Relaxed structures: β-Al0.25In0.25Ga1.5O3/β-Al0.5In0.25Ga1.25O3 on β-In0.25Ga1.75O3(010)

Each layer is strained to the substrate's lattice, and an alloy is one ordered cell. In a superlattice, the layers' middles were held while the interfaces relaxed.

A superlattice of the two layers (Al11Ga38In7O84), relaxed in r2SCAN:
140
Lattice="5.861 0 0 -2.866 12.1013 0 0 0 21.313" pbc="T T T"
In 3.012 4.127 0.009
O 0.156 6.088 0.006
O 2.956 6.28 0.014
Ga 0.011 8.053 0.01
O 0.219 10.046 0.005
O 2.759 10.144 0.004
Ga 1.3 1.797 1.511
O 1.502 3.873 1.533
O 4.423 4.051 1.53
Ga 0.063 5.058 1.535
Ga 3.008 7.312 1.537
O -1.202 8.117 1.535
O 1.406 8.278 1.53
Al 1.588 10.2 1.527
O -1.389 11.97 1.534
O 1.46 12.05 1.523
Ga 4.346 0.963 3.06
O 0.118 1.83 3.054
O 2.747 1.942 3.056
In 3.024 4.131 3.061
O 0.153 6.098 3.059
O 2.958 6.287 3.063
Ga 0.009 8.055 3.06
O 0.22 10.04 3.057
O 2.751 10.136 3.057
Ga -1.442 10.941 3.058
Ga 1.314 1.796 4.588
O 1.51 3.881 4.588
O 4.425 4.068 4.588
Ga 0.071 5.063 4.588
Ga 3.01 7.314 4.588
O -1.201 8.122 4.588
O 1.406 8.274 4.588
Al 1.587 10.187 4.588
O -1.39 11.961 4.588
O 1.456 12.034 4.588
Ga 4.348 0.96 6.117
O 0.119 1.828 6.117
O 2.749 1.942 6.117
In 3.026 4.138 6.117
O 0.155 6.098 6.117
O 2.96 6.292 6.117
Ga 0.009 8.052 6.117
O 0.221 10.037 6.117
O 2.752 10.132 6.117
Ga -1.442 10.937 6.117
O 1.504 3.872 7.644
O 4.424 4.054 7.649
Ga 0.065 5.059 7.644
Ga 3.009 7.314 7.645
O -1.199 8.116 7.646
O -1.388 11.967 7.643
Ga 1.303 1.795 7.664
O 1.408 8.278 7.651
Al 1.59 10.198 7.652
O 1.463 12.048 7.656
Ga 4.36 0.98 9.187
O 0.152 1.813 9.236
O 2.735 1.932 9.227
In 3.013 4.124 9.172
O 0.158 6.087 9.175
O 2.957 6.28 9.167
Ga 0.012 8.052 9.172
O 0.22 10.046 9.176
O 2.761 10.144 9.177
Ga -1.437 10.964 9.184
Al 1.334 1.788 10.719
O 1.486 3.815 10.695
O 4.414 4.05 10.697
Ga 0.069 5.032 10.692
Ga 3.01 7.309 10.691
O -1.199 8.112 10.693
O 1.41 8.278 10.698
Al 1.592 10.202 10.701
O -1.386 12.02 10.695
O 1.459 12.043 10.706
Ga 4.371 0.999 12.217
O 0.181 1.804 12.224
O 2.72 1.925 12.218
In 3.003 4.121 12.213
O 0.162 6.077 12.214
O 2.954 6.274 12.212
Ga 0.013 8.049 12.214
O 0.218 10.049 12.217
O 2.768 10.151 12.218
Ga -1.433 10.982 12.218
Al 1.323 1.791 13.738
O 1.479 3.807 13.732
O 4.411 4.035 13.733
Ga 0.062 5.028 13.732
Ga 3.008 7.308 13.732
O -1.199 8.106 13.733
O 1.411 8.281 13.735
Al 1.592 10.211 13.735
O -1.386 12.028 13.733
O 1.461 12.058 13.735
Ga 4.367 1.005 15.252
O 0.177 1.809 15.252
O 2.717 1.927 15.252
In 2.999 4.117 15.252
O 0.159 6.077 15.252
O 2.952 6.269 15.252
Ga 0.013 8.053 15.252
O 0.217 10.054 15.252
O 2.766 10.156 15.252
Ga -1.434 10.987 15.252
Al 1.322 1.792 16.767
O 1.477 3.807 16.767
O 4.412 4.031 16.767
Ga 0.06 5.025 16.767
Ga 3.007 7.31 16.767
O -1.201 8.109 16.767
O 1.41 8.282 16.767
Al 1.591 10.215 16.767
O -1.387 12.03 16.767
O 1.459 12.059 16.767
Ga 4.368 1.002 18.283
O 0.178 1.807 18.276
O 2.717 1.927 18.28
In 3.001 4.124 18.285
O 0.16 6.078 18.283
O 2.954 6.274 18.286
Ga 0.013 8.05 18.284
O 0.218 10.05 18.281
O 2.767 10.152 18.281
Ga -1.434 10.983 18.281
Al 1.332 1.79 19.778
O 1.484 3.816 19.801
O 4.413 4.048 19.799
Ga 0.067 5.032 19.804
Ga 3.009 7.311 19.806
O -1.201 8.114 19.803
O 1.409 8.278 19.798
Al 1.59 10.203 19.795
O -1.388 12.021 19.801
O 1.456 12.044 19.791
Ga 4.357 0.983 21.307
O 0.148 1.817 21.256
O 2.732 1.934 21.265
Ga -1.438 10.963 21.309
